Relaxed surfaces of Sm2FeIr3 (R-3m)

Miller indices refer to the conventional cell with roughly a = 5.6 Å, c = 12.2 Å. A slab's termination, or an adsorbate's site, needn't be the most stable one. Unless it was free, the lattice is the bulk crystal's, which may come from another functional.

A (0001) slab (6 Fe, 18 Ir and 12 Sm atoms), relaxed in r2SCAN:
36
Lattice="5.5261 0 0 0 9.5976 0 0 0 27.6561" pbc="T T F"
Fe 0 0.034 7.942
Sm 2.763 1.673 8.236
Sm 0 6.319 8.346
Ir 0 1.721 9.671
Ir 1.425 8.784 9.705
Ir 4.101 8.784 9.705
Ir 1.431 4.029 9.8
Ir 4.096 4.029 9.8
Ir 2.763 6.414 9.816
Sm 2.763 1.601 11.306
Sm 0 6.432 11.372
Fe 0 3.238 11.773
Fe 2.763 7.981 11.805
Sm 0 0.027 12.238
Sm 2.763 4.806 12.321
Ir 2.763 0.018 13.828
Ir 1.384 2.401 13.796
Ir 4.142 2.401 13.796
Ir 0 4.817 13.829
Ir 1.384 7.233 13.86
Ir 4.142 7.233 13.86
Sm 2.763 4.827 15.334
Sm 0 0.009 15.418
Fe 2.763 1.652 15.851
Fe 0 6.395 15.883
Sm 0 3.201 16.284
Sm 2.763 8.032 16.35
Ir 2.763 3.22 17.84
Ir 1.431 5.605 17.856
Ir 4.095 5.605 17.856
Ir 1.425 0.849 17.951
Ir 4.101 0.849 17.951
Ir 0 7.913 17.985
Sm 0 3.318 19.309
Sm 2.763 7.962 19.42
Fe 0 0.003 19.714

A (0001) slab (6 Fe, 18 Ir and 12 Sm atoms), relaxed in r2SCAN with the first 16 atoms held:
36
Lattice="5.5261 0 0 0 9.5976 0 0 0 27.1609" pbc="T T F"
Sm 0 0.028 11.3
Sm 2.763 4.827 11.3
Fe 2.763 1.624 11.795
Fe 0 6.423 11.795
Sm 0 3.22 12.291
Sm 2.763 8.019 12.291
Ir 1.382 0.83 13.828
Ir 4.145 0.83 13.828
Ir 2.763 3.229 13.828
Ir 1.382 5.629 13.828
Ir 4.145 5.629 13.828
Ir 0 8.028 13.828
Sm 0 3.239 15.366
Sm 2.763 8.038 15.366
Fe 0 0.036 15.861
Fe 2.763 4.835 15.861
Fe 0 3.296 7.95
Fe 2.763 8.095 7.95
Sm 0 0.057 8.215
Sm 2.763 4.856 8.215
Ir 2.763 0.12 9.733
Ir 1.408 2.436 9.741
Ir 4.118 2.436 9.741
Ir 0 4.919 9.733
Ir 1.355 7.235 9.741
Ir 4.171 7.235 9.741
Sm 2.763 1.63 16.294
Sm 0 6.429 16.294
Ir 0 1.672 17.859
Ir 1.367 4.039 17.851
Ir 4.159 4.039 17.851
Ir 2.763 6.471 17.859
Ir 1.396 8.838 17.851
Ir 4.13 8.838 17.851
Sm 2.763 1.662 19.285
Sm 0 6.461 19.285

A (10-11) slab (8 Fe, 24 Ir and 16 Sm atoms), relaxed in r2SCAN:
48
Lattice="5.1655 0 0 -0.7465 9.3381 0 0 0 33.3404" pbc="T T F"
Ir 1.077 3.933 7.938
Sm 3.743 5.419 8.25
Sm 1.448 1.087 8.359
Ir 4.064 0.883 10.022
Fe -0.038 3.236 9.992
Ir 2.591 3.284 10.044
Ir 1.15 5.622 9.977
Fe 2.192 7.926 9.97
Ir -0.402 7.986 9.972
Sm 3.797 5.682 11.601
Sm 1.586 0.998 11.683
Ir 4.064 2.547 12.224
Ir 1.106 7.268 12.187
Sm 1.373 4.151 12.762
Sm 3.587 8.802 12.792
Ir 4.048 4.203 14.419
Fe -0.01 6.539 14.42
Ir 2.571 6.529 14.408
Ir 1.09 8.873 14.446
Ir 0.368 1.86 14.454
Fe 2.955 1.866 14.457
Sm 1.568 4.262 16.092
Sm 3.778 8.934 16.115
Ir 1.848 1.165 16.688
Ir 4.048 5.839 16.652
Sm 4.328 2.742 17.248
Sm 1.372 7.408 17.225
Fe 0.74 0.464 18.92
Ir 3.325 0.474 18.932
Ir 1.848 2.8 18.922
Ir 0.362 5.143 18.886
Fe 2.941 5.137 18.884
Ir 4.059 7.469 18.894
Sm 1.563 7.539 20.549
Sm 4.523 2.852 20.579
Ir 1.832 4.456 21.116
Ir 4.043 9.074 21.153
Sm 2.099 1.321 21.739
Sm 4.31 6.005 21.657
Ir 3.305 3.719 23.297
Fe 0.769 3.767 23.348
Ir 1.832 6.12 23.319
Ir 4.747 1.382 23.364
Ir 0.386 8.356 23.368
Fe 2.958 8.415 23.371
Sm 4.448 5.916 24.982
Sm 2.154 1.584 25.09
Ir 4.819 3.07 25.402

A (01-12) slab (6 Fe, 18 Ir and 12 Sm atoms), relaxed in r2SCAN:
36
Lattice="5.1655 0 0 -0.0063 11.0749 0 0 0 26.7673" pbc="T T F"
Fe 2.041 2.788 7.868
Ir 4.539 2.782 8.02
Sm 3.714 0.058 8.575
Sm 3.754 5.502 8.564
Ir 1.095 1.347 9.634
Ir 1.129 4.213 9.641
Ir 1.11 7.025 9.737
Ir 1.106 9.6 9.719
Sm 3.728 2.77 10.612
Sm 3.803 8.315 10.585
Ir 2.612 0.004 11.443
Ir 2.638 5.556 11.425
Fe 0.001 5.549 11.476
Fe 0.003 11.053 11.484
Sm 1.339 2.77 12.466
Sm 1.374 8.321 12.488
Ir 4.059 1.391 13.384
Ir 4.068 4.171 13.392
Ir 4.056 6.928 13.384
Ir 4.044 9.686 13.375
Sm 1.614 0.012 14.302
Sm 1.572 5.535 14.279
Ir 0.341 2.778 15.324
Fe 2.943 2.803 15.284
Ir 0.308 8.301 15.343
Fe 2.945 8.307 15.292
Sm 4.39 0.012 16.155
Sm 4.309 5.542 16.182
Ir 1.84 4.256 17.049
Ir 1.837 6.832 17.03
Ir 1.858 1.435 17.133
Ir 1.817 9.643 17.126
Sm 4.404 2.724 18.192
Sm 4.358 8.354 18.203
Ir 3.58 0 18.747
Fe 0.905 11.069 18.9

A (20-25) slab (14 Fe, 42 Ir and 28 Sm atoms), relaxed in r2SCAN:
84
Lattice="11.0749 0 0 2.8085 11.4022 0 0 0 27.4125" pbc="T T F"
Fe 11.11 0.454 7.773
Sm 11.086 4.696 8.032
Sm 5.552 4.797 8.061
Ir 5.58 7.787 8.737
Ir 11.119 7.76 8.721
Ir 1.513 2.106 8.752
Ir 9.609 2.104 8.76
Ir 4.167 2.151 8.844
Ir 6.935 2.137 8.855
Sm 5.635 10.606 9.079
Sm 11.076 10.606 9.082
Sm 8.353 8.382 9.338
Sm 2.809 8.464 9.301
Fe 2.799 4.06 9.585
Fe 8.279 4.058 9.568
Ir 11.079 0.214 10.186
Ir 5.546 0.311 10.212
Ir 4.2 5.993 10.345
Ir 9.749 5.952 10.329
Ir 12.455 5.963 10.32
Ir 6.929 5.998 10.359
Sm 11.08 3.245 11.002
Sm 5.544 3.329 11.06
Fe 11.104 8.041 11.146
Fe 5.57 8.055 11.173
Sm 2.786 1.395 11.377
Sm 8.301 1.407 11.375
Ir 12.511 10.023 11.849
Ir 4.169 10.02 11.884
Ir 6.984 10.022 11.863
Ir 9.7 10.009 11.851
Ir 2.768 4.401 12.091
Ir 8.331 4.404 12.09
Sm 2.78 7.33 12.61
Sm 8.338 7.312 12.636
Fe 5.538 0.637 12.797
Fe 11.073 0.623 12.806
Sm 11.1 5.5 13.14
Sm 5.563 5.532 13.173
Ir 1.394 2.676 13.706
Ir 4.157 2.678 13.71
Ir 6.932 2.676 13.706
Ir 9.707 2.674 13.703
Ir 5.572 8.383 13.715
Ir 11.1 8.371 13.697
Sm 11.109 11.222 14.24
Sm 5.572 11.254 14.273
Fe 2.791 4.729 14.606
Fe 8.326 4.715 14.616
Sm 2.818 9.424 14.803
Sm 8.334 9.443 14.777
Ir 5.533 0.948 15.323
Ir 11.095 0.951 15.322
Ir 9.688 6.732 15.55
Ir 12.503 6.734 15.528
Ir 4.161 6.732 15.563
Ir 6.972 6.746 15.561
Sm 5.563 3.945 16.038
Sm 11.078 3.958 16.035
Fe 11.103 8.7 16.24
Fe 5.569 8.713 16.267
Sm 8.319 2.023 16.353
Sm 2.784 2.107 16.411
Ir 4.217 10.791 17.092
Ir 6.923 10.802 17.084
Ir 9.744 10.756 17.053
Ir 12.472 10.762 17.068
Ir 8.317 5.041 17.2
Ir 2.784 5.139 17.227
Fe 5.585 1.294 17.845
Fe 11.065 1.292 17.827
Sm 2.788 8.29 18.112
Sm 8.319 8.371 18.075
Sm 5.596 6.148 18.331
Sm 11.037 6.149 18.333
Ir 6.929 3.215 18.558
Ir 9.696 3.201 18.569
Ir 1.276 3.246 18.661
Ir 4.255 3.248 18.652
Ir 5.553 8.995 18.691
Ir 11.092 8.967 18.676
Sm 8.313 0.556 19.352
Sm 2.778 0.656 19.381
Fe 2.753 4.898 19.64

A (01-15) slab (12 Fe, 36 Ir and 24 Sm atoms), relaxed in r2SCAN:
72
Lattice="9.3981 0 0 3.2494 10.5638 0 0 0 28.491" pbc="T T F"
Ir 2.601 2.091 8.079
Sm 7.498 3.438 8.408
Sm 9.007 8.863 8.454
Fe 4.817 1.405 8.871
Sm 3.942 4.537 8.884
Fe 6.641 6.637 8.862
Sm 5.546 9.883 8.872
Ir 9.555 1.424 9.026
Ir 10.361 4 9.027
Ir 11.205 6.748 9.053
Ir 11.951 9.265 9.057
Ir 7.102 0.712 9.783
Ir 8.789 5.979 9.816
Sm 2.452 2.137 10.83
Ir 6.317 5.227 10.849
Sm 4.033 7.427 10.752
Ir 7.135 7.985 10.849
Ir 5.55 2.683 10.893
Ir 7.933 10.518 10.896
Fe 1.648 5.28 11.068
Fe 3.257 10.557 11.069
Sm 8.662 3.115 11.318
Sm 10.265 8.41 11.322
Ir 3.9 4.593 11.989
Ir 5.504 9.861 12.007
Sm 6.875 0.778 12.849
Sm 8.488 6.063 12.831
Fe 6.11 3.903 13.101
Fe 7.724 9.187 13.108
Ir 0.611 1.244 13.238
Ir 1.423 3.911 13.229
Ir 2.24 6.537 13.218
Ir 3.06 9.18 13.224
Sm 5.365 7.028 13.429
Sm 3.745 1.733 13.479
Ir 8.368 3.208 14.246
Ir 9.993 8.489 14.246
Sm 3.594 4.682 15.012
Sm 5.223 9.951 15.063
Ir 5.916 2.505 15.262
Ir 6.728 5.171 15.254
Ir 7.528 7.799 15.268
Ir 8.347 10.442 15.274
Fe 1.228 2.512 15.39
Fe 2.864 7.792 15.383
Sm 9.862 5.637 15.643
Sm 8.249 0.352 15.66
Ir 3.438 1.822 16.503
Ir 5.083 7.118 16.485
Sm 8.075 3.3 17.173
Sm 9.72 8.569 17.169
Fe 5.69 1.135 17.423
Fe 7.331 6.422 17.422
Ir 1.021 1.187 17.643
Ir 1.788 3.732 17.599
Ir 2.655 6.461 17.596
Ir 3.452 8.994 17.643
Sm 4.886 4.278 17.661
Sm 6.555 9.552 17.739
Ir 7.947 0.436 18.676
Ir 9.635 5.703 18.71
Ir 8.037 7.715 19.433
Ir 8.78 10.233 19.44
Ir 6.376 2.416 19.465
Ir 7.181 4.991 19.464
Sm 3.397 1.878 19.608
Fe 2.522 5.01 19.62
Sm 5.042 7.096 19.619
Fe 3.947 10.342 19.629
Sm 10.979 8.116 20.038
Sm 9.237 2.976 20.084
Ir 4.738 4.324 20.413

A (11-23) slab (12 Fe, 36 Ir and 24 Sm atoms), relaxed in r2SCAN:
72
Lattice="9.3981 0 0 2.4357 10.0397 0 0 0 29.1713" pbc="T T F"
Ir 5.05 8.218 8.107
Sm 8.452 1.526 8.47
Sm 9.632 6.658 8.472
Fe 7.337 8.893 8.948
Sm 2.513 0.851 8.952
Ir 1.445 3.84 8.983
Fe 6.235 3.861 8.973
Sm 3.599 5.749 9.016
Ir 6.735 6.412 9.016
Ir 2.718 8.818 8.98
Ir 5.595 1.447 9.076
Ir 8.404 4.355 10.009
Ir 9.575 9.382 9.97
Sm 3.72 2.98 10.905
Sm 4.931 8.027 10.918
Ir 9.949 2.44 11.09
Ir 11.179 7.456 11.069
Fe 2.433 10.026 11.12
Ir 5.899 5.021 11.171
Fe 10.609 5.017 11.157
Ir 7.136 10.032 11.205
Sm 6.902 2.031 11.476
Sm 8.111 7.051 11.457
Ir 3.47 5.621 12.247
Ir 2.252 0.614 12.268
Sm 8.241 4.189 13.174
Sm 9.456 9.201 13.161
Ir 9.212 1.177 13.426
Ir 5.091 3.699 13.45
Ir 10.423 6.202 13.436
Fe 4.486 1.187 13.461
Fe 5.701 6.205 13.464
Ir 6.312 8.727 13.475
Sm 1.98 3.212 13.717
Sm 3.185 8.229 13.717
Ir 6.744 1.779 14.589
Ir 7.961 6.8 14.582
Sm 2.122 0.35 15.454
Sm 3.327 5.367 15.455
Ir 4.282 2.376 15.735
Fe 9.004 2.373 15.707
Ir 9.614 4.88 15.722
Ir 5.493 7.401 15.745
Fe 10.219 7.392 15.711
Ir 10.829 9.891 15.696
Sm 6.464 4.389 15.998
Sm 7.684 9.417 16.011
Ir 1.836 2.957 16.924
Ir 3.055 7.964 16.903
Sm 6.594 1.527 17.714
Sm 7.803 6.547 17.695
Fe 4.096 3.561 18.014
Ir 8.805 3.557 18.001
Ir 10.005 8.586 17.966
Ir 3.526 1.123 18.103
Ir 4.756 6.139 18.081
Fe 5.31 8.592 18.051
Sm 0.376 0.552 18.254
Sm 1.587 5.598 18.267
Ir 6.301 4.224 19.163
Ir 7.565 9.236 19.201
Ir 9.11 7.131 20.095
Ir 7.97 2.167 20.155
Sm 1.708 2.83 20.155
Ir 3.862 4.739 20.188
Fe 8.47 4.718 20.199
Sm 2.794 7.727 20.22
Fe 9.803 9.725 20.223
Ir 5.024 9.8 20.191
Sm 5.073 1.92 20.699
Sm 6.252 7.052 20.702
Ir 0.257 0.36 21.065

A (11-26) slab (14 Fe, 42 Ir and 28 Sm atoms), relaxed in r2SCAN:
84
Lattice="9.5976 0 0 -3.175 13.7208 0 0 0 26.9214" pbc="T T F"
Ir -0.954 9.125 7.978
Ir 4.162 9.152 8.05
Sm 6.379 11.016 8.098
Sm 3.113 4.36 8.188
Fe -0.019 4.595 8.644
Fe 3.277 11.333 8.706
Ir 3.177 0.98 8.804
Ir 6.398 7.897 8.799
Sm 6.492 4.884 8.889
Sm 0.077 11.543 8.888
Ir 4.154 6.738 9.363
Ir -0.896 6.76 9.397
Sm 1.642 8.506 9.394
Sm 8.017 1.597 9.483
Ir -2.212 13.565 9.467
Ir 2.35 13.619 9.487
Fe 4.794 2.25 10.169
Ir 1.613 5.634 10.16
Ir 4.867 12.527 10.186
Fe -1.6 9.157 10.292
Sm 1.601 2.504 10.581
Sm 4.784 9.473 10.706
Ir -0.842 4.478 10.934
Ir 4.033 4.517 10.91
Ir -2.374 11.405 11.05
Ir 2.368 11.377 11.017
Sm 6.419 6.612 11.509
Sm 0.048 13.421 11.491
Ir 6.443 3.408 11.682
Fe 0 0.005 11.84
Fe 3.207 6.857 11.772
Ir 0.061 10.294 11.81
Sm 6.412 0.328 12.219
Sm 0.024 7.183 12.184
Ir 8.783 2.29 12.523
Ir 2.383 9.145 12.541
Ir 4 2.337 12.635
Ir 7.235 9.209 12.718
Sm 1.596 4.343 13.017
Sm 4.838 11.26 13.139
Fe 7.998 4.624 13.421
Ir 1.606 1.205 13.461
Ir 4.817 8.065 13.461
Fe 1.636 11.506 13.501
Sm 4.796 4.87 13.783
Sm -1.56 11.787 13.905
Ir 2.399 6.921 14.204
Ir 8.808 0.073 14.287
Ir 4.026 0.12 14.399
Ir 7.251 6.985 14.381
Sm 6.397 2.082 14.703
Sm 0.012 8.948 14.738
Fe 3.212 2.405 15.082
Ir -0.025 5.836 15.112
Fe 6.427 9.273 15.15
Ir 3.191 12.722 15.24
Sm -0.011 2.709 15.431
Sm 3.215 9.518 15.413
Ir 2.411 4.725 15.872
Ir 7.266 4.754 15.905
Ir 5.601 11.613 16.012
Ir 0.878 11.653 15.988
Sm 4.85 6.658 16.216
Sm -1.565 13.626 16.341
Fe 1.636 6.973 16.63
Ir 4.767 3.604 16.736
Fe 8.015 0.159 16.753
Ir -1.576 10.497 16.762
Sm 4.792 0.813 17.439
Ir 7.284 2.511 17.434
Ir 2.248 2.565 17.455
Sm -1.606 7.625 17.528
Ir 0.932 9.371 17.525
Ir 5.48 9.392 17.559
Sm -0.041 4.587 18.034
Sm 3.142 11.247 18.034
Ir 0.034 1.429 18.118
Ir 3.236 8.233 18.123
Fe 6.357 4.797 18.216
Fe 0.056 11.536 18.278
Sm 6.52 11.771 18.734
Sm 3.255 5.114 18.824
Ir 0.99 7.005 18.944
Ir 5.472 6.978 18.872
